Relaxed structures: R-3m Pt3Te4(0001) on F-43m LiAlGe(110)

11 cells of Pt3Te4(0001) on 6 of LiAlGe(110), with [41-50] along [1-1-1]; the film is strained by +2.6% and −3.8% in the plane and +1.5% along its normal. The learned potential PET-MAD placed the film on the substrate, for up to three pairs of terminations. DFT then relaxed up to 6 Å on each side of the interface, with the rest of the substrate held and the rest of the film rigid, and the same atoms of each slab alone.

The interface (66 Al, 66 Ge, 66 Li, 33 Pt and 44 Te atoms), relaxed in r2SCAN+rVV10:
275
Lattice="8.4164 5.9513 0 -8.4164 11.9025 0 0 0 48" pbc="T T F"
Li -0.001 5.789 7.283
Li 4.207 5.789 7.283
Li -4.209 11.741 7.283
Li -0.001 11.741 7.283
Li 4.207 11.741 7.283
Li -0.001 17.692 7.283
Ge -2.105 7.388 7.504
Ge 2.103 7.388 7.504
Ge 6.311 7.388 7.504
Ge -6.313 13.34 7.504
Ge -2.105 13.34 7.504
Ge 2.103 13.34 7.504
Al -0.001 2.587 8.064
Al -4.209 8.538 8.064
Al 0 8.538 8.064
Al 4.208 8.538 8.064
Al -4.209 14.489 8.064
Al -0.001 14.489 8.064
Al -2.104 6.014 9.649
Al 2.105 6.014 9.649
Al 6.313 6.014 9.649
Al -6.312 11.966 9.649
Al -2.104 11.966 9.649
Al 2.105 11.966 9.649
Li -2.104 3.006 9.748
Li 2.104 3.006 9.748
Ge 0.001 4.513 9.69
Ge 4.209 4.513 9.69
Li -6.312 8.957 9.748
Li -2.104 8.957 9.748
Li 2.104 8.957 9.748
Ge -4.208 10.464 9.69
Ge 0 10.464 9.69
Ge 4.209 10.464 9.69
Li -2.104 14.908 9.748
Ge 0 16.416 9.69
Al 0 2.965 11.806
Li 0.001 5.945 11.816
Li 4.209 5.945 11.816
Ge -2.104 7.429 11.833
Ge 2.104 7.429 11.833
Ge 6.313 7.429 11.833
Al -4.208 8.917 11.806
Al 0 8.917 11.806
Al 4.208 8.917 11.806
Li -4.208 11.897 11.816
Li 0.001 11.897 11.816
Li 4.209 11.896 11.816
Ge -6.312 13.38 11.833
Ge -2.104 13.38 11.833
Ge 2.104 13.38 11.833
Al -4.208 14.868 11.806
Al 0 14.868 11.806
Li 0.001 17.848 11.816
Li -2.104 2.976 13.916
Li 2.104 2.976 13.916
Ge 0 4.463 13.916
Ge 4.208 4.463 13.916
Al -2.104 5.951 13.916
Al 2.104 5.951 13.916
Al 6.312 5.951 13.916
Li -6.312 8.927 13.916
Li -2.104 8.927 13.916
Li 2.104 8.927 13.916
Ge -4.208 10.415 13.916
Ge 0 10.415 13.916
Ge 4.208 10.415 13.916
Al -6.312 11.903 13.916
Al -2.104 11.902 13.916
Al 2.104 11.902 13.916
Li -2.104 14.878 13.916
Ge 0 16.366 13.916
Li 0 0 16.02
Ge 2.104 1.488 16.02
Al 0 2.976 16.02
Al 4.208 2.976 16.02
Li -4.208 5.951 16.02
Li 0 5.951 16.02
Li 4.208 5.951 16.02
Ge -2.104 7.439 16.02
Ge 2.104 7.439 16.02
Ge 6.312 7.439 16.02
Al -4.208 8.927 16.02
Al 0 8.927 16.02
Al 4.208 8.927 16.02
Li -4.208 11.902 16.02
Li 0 11.903 16.02
Ge -2.104 13.39 16.02
Ge 2.104 13.39 16.02
Al 0 14.878 16.02
Li -2.104 2.976 18.124
Li 2.104 2.976 18.124
Ge 0 4.463 18.124
Ge 4.208 4.463 18.124
Al -2.104 5.951 18.124
Al 2.104 5.951 18.124
Al 6.312 5.951 18.124
Li -6.312 8.927 18.124
Li -2.104 8.927 18.124
Li 2.104 8.927 18.124
Ge -4.208 10.415 18.124
Ge 0 10.415 18.124
Ge 4.208 10.415 18.124
Al -6.312 11.903 18.124
Al -2.104 11.902 18.124
Al 2.104 11.902 18.124
Li -2.104 14.878 18.124
Ge 0 16.366 18.124
Li 0 0 20.228
Ge 2.104 1.488 20.228
Al 0 2.976 20.228
Al 4.208 2.976 20.228
Li -4.208 5.951 20.228
Li 0 5.951 20.228
Li 4.208 5.951 20.228
Ge -2.104 7.439 20.228
Ge 2.104 7.439 20.228
Ge 6.312 7.439 20.228
Al -4.208 8.927 20.228
Al 0 8.927 20.228
Al 4.208 8.927 20.228
Li -4.208 11.902 20.228
Li 0 11.903 20.228
Ge -2.104 13.39 20.228
Ge 2.104 13.39 20.228
Al 0 14.878 20.228
Li -2.104 2.976 22.332
Li 2.104 2.976 22.332
Ge 0 4.463 22.332
Ge 4.208 4.463 22.332
Al -2.104 5.951 22.332
Al 2.104 5.951 22.332
Al 6.312 5.951 22.332
Li -6.312 8.927 22.332
Li -2.104 8.927 22.332
Li 2.104 8.927 22.332
Ge -4.208 10.415 22.332
Ge 0 10.415 22.332
Ge 4.208 10.415 22.332
Al -6.312 11.903 22.332
Al -2.104 11.902 22.332
Al 2.104 11.902 22.332
Li -2.104 14.878 22.332
Ge 0 16.366 22.332
Al -0.007 2.937 24.435
Li 0.002 5.942 24.431
Li 4.183 5.946 24.438
Li -4.199 5.97 24.413
Ge -2.095 7.438 24.422
Ge 2.088 7.438 24.415
Ge 6.304 7.409 24.395
Al -0.006 8.934 24.43
Al 4.21 8.899 24.415
Li -0.003 11.926 24.428
Ge -6.312 13.36 24.439
Ge 2.11 13.402 24.411
Li -0.006 17.843 24.448
Al 4.192 2.969 24.455
Al -4.199 8.926 24.454
Li -4.199 11.892 24.455
Ge -2.113 13.397 24.469
Al -0.002 14.872 24.459
Li 2.092 3.027 26.437
Li 6.307 8.924 26.448
Al -2.054 5.935 26.526
Al 6.259 5.941 26.511
Al 2.075 5.955 26.531
Li -6.302 8.955 26.498
Li -2.065 8.963 26.479
Li 2.078 8.959 26.475
Ge 4.224 10.434 26.493
Ge 0.002 10.48 26.541
Al 2.138 11.895 26.479
Li -2.157 14.984 26.493
Ge -0.001 4.441 26.551
Ge 4.154 4.505 26.567
Ge -4.191 10.435 26.609
Al -6.332 11.867 26.574
Al -2.125 11.924 26.611
Ge -0.02 16.393 26.59
Al 4.154 8.643 28.28
Al -0.169 2.775 28.51
Ge 6.202 7.372 28.517
Al -4.126 8.723 28.521
Al 0.045 8.85 28.499
Ge 2.198 13.337 28.533
Al 0.132 14.728 28.53
Ge 2.026 1.503 28.581
Al 4.07 2.995 28.598
Li -4.134 5.874 28.637
Ge -1.995 7.417 28.568
Ge 2.055 7.401 28.57
Li 0.059 11.872 28.738
Ge -2.142 13.574 28.661
Li 0.081 5.771 28.867
Li 8.211 5.824 28.944
Li -4.193 11.782 28.912
Li 4.253 5.915 29.411
Te 2.848 4.136 31.073
Te 0.41 10.571 31.137
Te -0.992 3.145 31.189
Te 6.611 5.142 31.198
Te -3.48 9.523 31.184
Te -6.469 12.271 31.178
Te 3.518 8.041 31.297
Te 4.23 11.743 31.303
Te 1.077 14.459 31.264
Te -0.357 6.888 31.366
Te -2.611 13.249 31.363
Pt -0.289 0.94 32.42
Pt 4.357 5.822 32.393
Pt -5.652 10.101 32.445
Pt 0.57 4.739 32.478
Pt 1.286 8.536 32.527
Pt 5.165 9.638 32.49
Pt -1.775 11.099 32.489
Pt 1.994 12.273 32.504
Pt -4.903 13.922 32.453
Pt -2.591 7.429 32.552
Pt -1.1 14.956 32.584
Pt 1.288 2.572 33.931
Pt 2.133 6.394 33.938
Pt 5.918 7.438 33.919
Pt -4.069 11.744 33.92
Pt 0.507 16.628 33.928
Pt 5.062 3.674 33.957
Pt -1.67 5.301 33.988
Pt -4.863 7.978 33.969
Pt -0.953 9.038 34.012
Pt 2.928 10.158 33.965
Pt -0.263 12.777 33.995
Te -6.3 12.314 35.119
Te -0.92 3.119 35.195
Te 2.858 4.232 35.174
Te 6.696 5.287 35.173
Te -3.912 5.879 35.189
Te -0.066 6.928 35.235
Te 3.733 8.017 35.2
Te -3.23 9.617 35.152
Te 0.689 10.679 35.182
Te -2.518 13.417 35.174
Te 1.299 14.479 35.188
Te -0.087 0.995 37.91
Te 0.678 4.782 37.91
Te 4.503 5.864 37.91
Te -2.383 7.487 37.91
Te 1.443 8.569 37.91
Te 5.269 9.651 37.91
Te -5.443 10.192 37.91
Te -1.618 11.274 37.91
Te 2.208 12.356 37.91
Te -4.678 13.979 37.91
Te -0.852 15.061 37.91
Pt 1.49 2.632 39.309
Pt -1.57 5.337 39.309
Pt 2.255 6.419 39.309
Pt 6.081 7.501 39.309
Pt -4.631 8.042 39.309
Pt -0.805 9.124 39.309
Pt 3.02 10.206 39.309
Pt -3.866 11.829 39.309
Pt -0.04 12.911 39.309
Pt -3.101 15.616 39.309
Pt 0.725 16.698 39.309
Te -0.756 3.188 40.731
Te 3.07 4.27 40.731
Te 6.896 5.352 40.731
Te -3.816 5.893 40.731
Te 0.009 6.975 40.731
Te 3.835 8.057 40.731
Te -3.051 9.68 40.731
Te 0.775 10.762 40.731
Te -6.112 12.385 40.731
Te -2.286 13.467 40.731
Te 1.54 14.55 40.731

The strained slab of R-3m Pt3Te4(0001) alone (33 Pt and 44 Te atoms), relaxed in r2SCAN+rVV10:
77
Lattice="8.4164 5.9513 0 -8.4164 11.9025 0 0 0 23.04" pbc="T T F"
Te -1.109 3.055 6.8
Te 2.717 4.138 6.8
Te 6.543 5.22 6.8
Te -0.343 6.843 6.8
Te 3.482 7.925 6.8
Te -3.404 9.548 6.8
Te 0.422 10.63 6.8
Te 4.248 11.712 6.8
Te -6.464 12.253 6.8
Te -2.639 13.335 6.8
Te 1.187 14.417 6.8
Pt -0.267 0.918 8.03
Pt 0.498 4.706 8.03
Pt 4.324 5.787 8.03
Pt -2.562 7.411 8.03
Pt 1.263 8.493 8.03
Pt 5.089 9.575 8.03
Pt -5.623 10.116 8.03
Pt -1.797 11.198 8.03
Pt 2.029 12.28 8.03
Pt -4.858 13.903 8.03
Pt -1.032 14.985 8.03
Pt 1.306 2.551 9.502
Pt 5.132 3.633 9.503
Pt -1.754 5.257 9.503
Pt 2.072 6.338 9.503
Pt 5.897 7.42 9.502
Pt -4.814 7.962 9.503
Pt -0.989 9.044 9.503
Pt 2.837 10.126 9.503
Pt -4.049 11.749 9.503
Pt -0.224 12.831 9.503
Pt 0.541 16.618 9.503
Te -0.917 3.12 10.741
Te 2.908 4.202 10.741
Te 6.734 5.284 10.741
Te -3.978 5.825 10.741
Te -0.152 6.907 10.741
Te 3.674 7.989 10.741
Te -3.213 9.612 10.741
Te 0.613 10.694 10.741
Te -6.273 12.317 10.741
Te -2.447 13.399 10.741
Te 1.378 14.481 10.741
Te -0.087 0.98 13.446
Te 0.678 4.767 13.446
Te 4.504 5.849 13.446
Te -2.383 7.472 13.446
Te 1.443 8.554 13.446
Te 5.269 9.636 13.446
Te -5.443 10.177 13.446
Te -1.617 11.259 13.446
Te 2.208 12.341 13.446
Te -4.678 13.964 13.446
Te -0.852 15.046 13.446
Pt 1.49 2.617 14.846
Pt -1.57 5.322 14.846
Pt 2.255 6.404 14.846
Pt 6.081 7.486 14.846
Pt -4.631 8.027 14.846
Pt -0.805 9.109 14.846
Pt 3.02 10.191 14.846
Pt -3.866 11.814 14.846
Pt -0.04 12.896 14.846
Pt -3.101 15.602 14.846
Pt 0.725 16.684 14.846
Te -0.755 3.173 16.268
Te 3.07 4.255 16.268
Te 6.896 5.337 16.268
Te -3.816 5.878 16.268
Te 0.01 6.96 16.268
Te 3.835 8.043 16.268
Te -3.051 9.666 16.268
Te 0.775 10.748 16.268
Te -6.111 12.371 16.268
Te -2.286 13.453 16.268
Te 1.54 14.535 16.268

The interface (66 Al, 66 Ge, 66 Li, 33 Pt and 44 Te atoms), relaxed in r2SCAN+rVV10:
275
Lattice="8.4164 5.9513 0 -8.4164 11.9025 0 0 0 48" pbc="T T F"
Li -0.001 5.789 7.339
Li 4.207 5.789 7.339
Li -4.209 11.741 7.339
Li -0.001 11.741 7.339
Li 4.207 11.741 7.339
Li -0.001 17.692 7.339
Ge -2.105 7.388 7.56
Ge 2.103 7.388 7.56
Ge 6.311 7.388 7.56
Ge -6.313 13.34 7.56
Ge -2.105 13.34 7.56
Ge 2.103 13.34 7.56
Al -0.001 2.587 8.12
Al -4.209 8.538 8.12
Al 0 8.538 8.12
Al 4.208 8.538 8.12
Al -4.209 14.489 8.12
Al -0.001 14.489 8.12
Ge 0.001 4.513 9.746
Ge 4.209 4.513 9.746
Al -2.104 6.014 9.704
Al 2.105 6.014 9.704
Al 6.313 6.014 9.704
Ge -4.208 10.464 9.746
Ge 0 10.464 9.746
Ge 4.209 10.464 9.746
Al -6.312 11.966 9.704
Al -2.104 11.966 9.704
Al 2.105 11.966 9.704
Ge 0 16.416 9.746
Li -2.104 3.006 9.804
Li 2.104 3.006 9.804
Li -6.312 8.957 9.804
Li -2.104 8.957 9.804
Li 2.104 8.957 9.804
Li -2.104 14.908 9.804
Al 0 2.965 11.862
Li 0.001 5.945 11.872
Li 4.209 5.945 11.872
Ge -2.104 7.429 11.889
Ge 2.104 7.429 11.889
Ge 6.313 7.429 11.889
Al -4.208 8.917 11.862
Al 0 8.917 11.862
Al 4.208 8.917 11.862
Li -4.208 11.897 11.872
Li 0.001 11.897 11.872
Li 4.209 11.896 11.872
Ge -6.312 13.38 11.889
Ge -2.104 13.38 11.889
Ge 2.104 13.38 11.889
Al -4.208 14.868 11.862
Al 0 14.868 11.862
Li 0.001 17.848 11.872
Li -2.104 2.976 13.972
Li 2.104 2.976 13.972
Ge 0 4.463 13.972
Ge 4.208 4.463 13.972
Al -2.104 5.951 13.972
Al 2.104 5.951 13.972
Al 6.312 5.951 13.972
Li -6.312 8.927 13.972
Li -2.104 8.927 13.972
Li 2.104 8.927 13.972
Ge -4.208 10.415 13.972
Ge 0 10.415 13.972
Ge 4.208 10.415 13.972
Al -6.312 11.903 13.972
Al -2.104 11.902 13.972
Al 2.104 11.902 13.972
Li -2.104 14.878 13.972
Ge 0 16.366 13.972
Li 0 0 16.076
Ge 2.104 1.488 16.076
Al 0 2.976 16.076
Al 4.208 2.976 16.076
Li -4.208 5.951 16.076
Li 0 5.951 16.076
Li 4.208 5.951 16.076
Ge -2.104 7.439 16.076
Ge 2.104 7.439 16.076
Ge 6.312 7.439 16.076
Al -4.208 8.927 16.076
Al 0 8.927 16.076
Al 4.208 8.927 16.076
Li -4.208 11.902 16.076
Li 0 11.903 16.076
Ge -2.104 13.39 16.076
Ge 2.104 13.39 16.076
Al 0 14.878 16.076
Li -2.104 2.976 18.18
Li 2.104 2.976 18.18
Ge 0 4.463 18.18
Ge 4.208 4.463 18.18
Al -2.104 5.951 18.18
Al 2.104 5.951 18.18
Al 6.312 5.951 18.18
Li -6.312 8.927 18.18
Li -2.104 8.927 18.18
Li 2.104 8.927 18.18
Ge -4.208 10.415 18.18
Ge 0 10.415 18.18
Ge 4.208 10.415 18.18
Al -6.312 11.903 18.18
Al -2.104 11.902 18.18
Al 2.104 11.902 18.18
Li -2.104 14.878 18.18
Ge 0 16.366 18.18
Li 0 0 20.284
Ge 2.104 1.488 20.284
Al 0 2.976 20.284
Al 4.208 2.976 20.284
Li -4.208 5.951 20.284
Li 0 5.951 20.284
Li 4.208 5.951 20.284
Ge -2.104 7.439 20.284
Ge 2.104 7.439 20.284
Ge 6.312 7.439 20.284
Al -4.208 8.927 20.284
Al 0 8.927 20.284
Al 4.208 8.927 20.284
Li -4.208 11.902 20.284
Li 0 11.903 20.284
Ge -2.104 13.39 20.284
Ge 2.104 13.39 20.284
Al 0 14.878 20.284
Li -2.104 2.976 22.388
Li 2.104 2.976 22.388
Ge 0 4.463 22.388
Ge 4.208 4.463 22.388
Al -2.104 5.951 22.388
Al 2.104 5.951 22.388
Al 6.312 5.951 22.388
Li -6.312 8.927 22.388
Li -2.104 8.927 22.388
Li 2.104 8.927 22.388
Ge -4.208 10.415 22.388
Ge 0 10.415 22.388
Ge 4.208 10.415 22.388
Al -6.312 11.903 22.388
Al -2.104 11.902 22.388
Al 2.104 11.902 22.388
Li -2.104 14.878 22.388
Ge 0 16.366 22.388
Li 0.004 0.013 24.496
Ge 2.108 1.495 24.478
Al -0.001 2.973 24.515
Li -0.014 5.947 24.498
Li 4.209 5.948 24.508
Ge -2.12 7.417 24.463
Ge 2.095 7.42 24.49
Ge 6.306 7.443 24.526
Al -4.213 8.904 24.481
Al -0.019 8.894 24.49
Al 4.189 8.924 24.511
Li -4.204 11.911 24.478
Li -0.014 11.899 24.484
Li 4.186 11.904 24.488
Ge -2.106 13.391 24.465
Ge 2.084 13.388 24.478
Al -4.205 14.878 24.509
Al -0.009 14.881 24.491
Li -2.149 3.096 26.525
Li -2.122 8.92 26.538
Li 2.087 8.999 26.491
Li -2.082 14.891 26.547
Li 2.098 3.002 26.574
Ge -0.033 4.497 26.628
Al 2.074 5.942 26.62
Al -2.165 5.962 26.59
Ge -4.205 10.421 26.576
Ge -0.031 10.401 26.596
Ge 4.158 10.463 26.609
Al -6.281 11.906 26.572
Al -2.086 11.916 26.571
Al 2.053 11.891 26.581
Li 2.073 14.896 26.552
Ge 0.007 16.411 26.621
Ge 4.21 4.498 26.662
Al 6.305 5.948 26.654
Al -4.273 8.632 28.389
Al 0.115 2.904 28.628
Ge 2.031 7.518 28.606
Al -0.15 8.755 28.566
Al 4.108 8.942 28.645
Ge 2.033 13.315 28.637
Ge -6.238 13.363 28.639
Ge -2.051 13.355 28.631
Al -4.127 14.675 28.557
Al 0.008 14.764 28.591
Ge -2.193 7.367 28.655
Ge 6.309 7.612 28.678
Li -4.135 11.822 28.731
Li -8.346 11.892 28.799
Li 4.189 5.859 28.942
Li -0.017 11.757 28.864
Li -0.102 5.841 28.963
Li 4.239 11.792 29.328
Te 2.897 9.975 30.98
Te -1.756 5.046 31.122
Te 2.006 6.167 31.08
Te 0.409 16.434 31.16
Te 1.137 2.439 31.319
Te 5.852 7.236 31.34
Te -4.891 7.989 31.256
Te -0.98 9.063 31.26
Te -3.486 15.379 31.26
Te -4.177 11.62 31.407
Te -0.338 12.694 31.445
Pt -0.243 6.793 32.522
Pt 4.36 11.653 32.502
Pt 3.536 7.863 32.556
Pt -1.063 2.979 32.739
Pt 2.766 4.027 32.708
Pt 6.619 5.085 32.657
Pt -6.411 12.155 32.747
Pt 1.281 14.363 32.711
Pt -3.306 9.507 32.76
Pt 0.482 10.597 32.811
Pt -2.594 13.249 32.774
Te 0.519 4.661 34.014
Te 4.327 5.713 34.048
Te -2.49 7.288 33.98
Te 1.32 8.395 33.996
Te 5.046 9.526 34.004
Te 2.154 12.2 34.037
Te -0.244 0.787 34.117
Te -0.986 14.899 34.13
Te -5.566 10.012 34.159
Te -1.787 11.153 34.247
Te -4.845 13.778 34.19
Te 1.378 2.494 36.737
Te -1.683 5.199 36.737
Te 2.143 6.282 36.737
Te 5.968 7.364 36.737
Te -4.743 7.905 36.737
Te -0.918 8.987 36.737
Te 2.908 10.069 36.737
Te -3.978 11.692 36.737
Te -0.153 12.774 36.737
Te -3.213 15.479 36.737
Te 0.613 16.561 36.737
Pt -0.854 3.057 37.982
Pt 2.972 4.139 37.982
Pt 6.798 5.221 37.982
Pt -3.914 5.762 37.982
Pt -0.088 6.844 37.982
Pt 3.737 7.926 37.982
Pt -3.149 9.549 37.982
Pt 0.677 10.631 37.982
Pt -6.209 12.254 37.982
Pt -2.384 13.336 37.982
Pt 1.442 14.418 37.982
Pt -0.038 0.908 39.46
Pt 0.727 4.695 39.46
Pt 4.553 5.777 39.46
Pt -2.333 7.4 39.46
Pt 1.493 8.482 39.46
Pt 5.318 9.564 39.46
Pt -5.394 10.105 39.46
Pt -1.568 11.187 39.46
Pt 2.258 12.269 39.46
Pt -4.628 13.893 39.46
Pt -0.803 14.975 39.46
Te 1.562 2.555 40.681
Te -1.498 5.26 40.681
Te 2.328 6.342 40.681
Te 6.153 7.424 40.681
Te -4.559 7.965 40.681
Te -0.733 9.047 40.681
Te 3.093 10.129 40.681
Te -3.793 11.752 40.681
Te 0.032 12.834 40.681
Te -3.028 15.54 40.681
Te 0.797 16.622 40.681

The strained slab of R-3m Pt3Te4(0001) alone (33 Pt and 44 Te atoms), relaxed in r2SCAN+rVV10:
77
Lattice="8.4164 5.9513 0 -8.4164 11.9025 0 0 0 23.04" pbc="T T F"
Te 1.159 2.423 6.828
Te -1.902 5.128 6.828
Te 1.924 6.21 6.828
Te 5.75 7.292 6.828
Te -4.962 7.833 6.828
Te -1.136 8.915 6.828
Te 2.689 9.997 6.828
Te -4.197 11.62 6.828
Te -0.371 12.702 6.828
Te -3.432 15.407 6.828
Te 0.394 16.489 6.828
Pt -1.086 2.98 8.237
Pt 2.74 4.062 8.237
Pt 6.565 5.144 8.237
Pt -0.321 6.767 8.237
Pt 3.505 7.849 8.236
Pt -3.381 9.472 8.236
Pt 0.444 10.554 8.237
Pt 4.27 11.636 8.237
Pt -6.442 12.177 8.237
Pt -2.617 13.259 8.237
Pt 1.209 14.342 8.237
Te -0.277 0.83 9.624
Te 0.488 4.617 9.624
Te 4.314 5.7 9.624
Te -2.572 7.323 9.624
Te 1.253 8.405 9.624
Te 5.079 9.487 9.624
Te -5.633 10.028 9.624
Te -1.807 11.11 9.624
Te 2.019 12.192 9.624
Te -4.868 13.815 9.624
Te -1.042 14.897 9.624
Te 1.328 2.485 12.322
Te -1.733 5.19 12.322
Te 2.093 6.272 12.322
Te 5.919 7.354 12.322
Te -4.793 7.895 12.322
Te -0.967 8.977 12.322
Te 2.858 10.059 12.322
Te -4.028 11.682 12.322
Te -0.202 12.764 12.322
Te -3.263 15.47 12.322
Te 0.563 16.552 12.322
Pt -0.903 3.047 13.566
Pt 2.922 4.129 13.566
Pt 6.748 5.211 13.566
Pt -3.964 5.752 13.566
Pt -0.138 6.834 13.566
Pt 3.687 7.917 13.566
Pt -3.199 9.54 13.566
Pt 0.627 10.622 13.566
Pt -6.259 12.245 13.566
Pt -2.433 13.327 13.566
Pt 1.392 14.409 13.566
Pt -0.087 0.899 15.044
Pt 0.678 4.686 15.044
Pt 4.503 5.768 15.044
Pt -2.383 7.391 15.044
Pt 1.443 8.473 15.044
Pt 5.268 9.555 15.044
Pt -5.443 10.096 15.044
Pt -1.618 11.178 15.044
Pt 2.208 12.26 15.044
Pt -4.678 13.883 15.044
Pt -0.853 14.965 15.044
Te 1.513 2.546 16.266
Te -1.548 5.251 16.266
Te 2.278 6.333 16.266
Te 6.104 7.415 16.266
Te -4.608 7.956 16.266
Te -0.783 9.038 16.266
Te 3.043 10.12 16.266
Te -3.843 11.743 16.266
Te -0.017 12.825 16.266
Te -3.078 15.53 16.266
Te 0.748 16.612 16.266
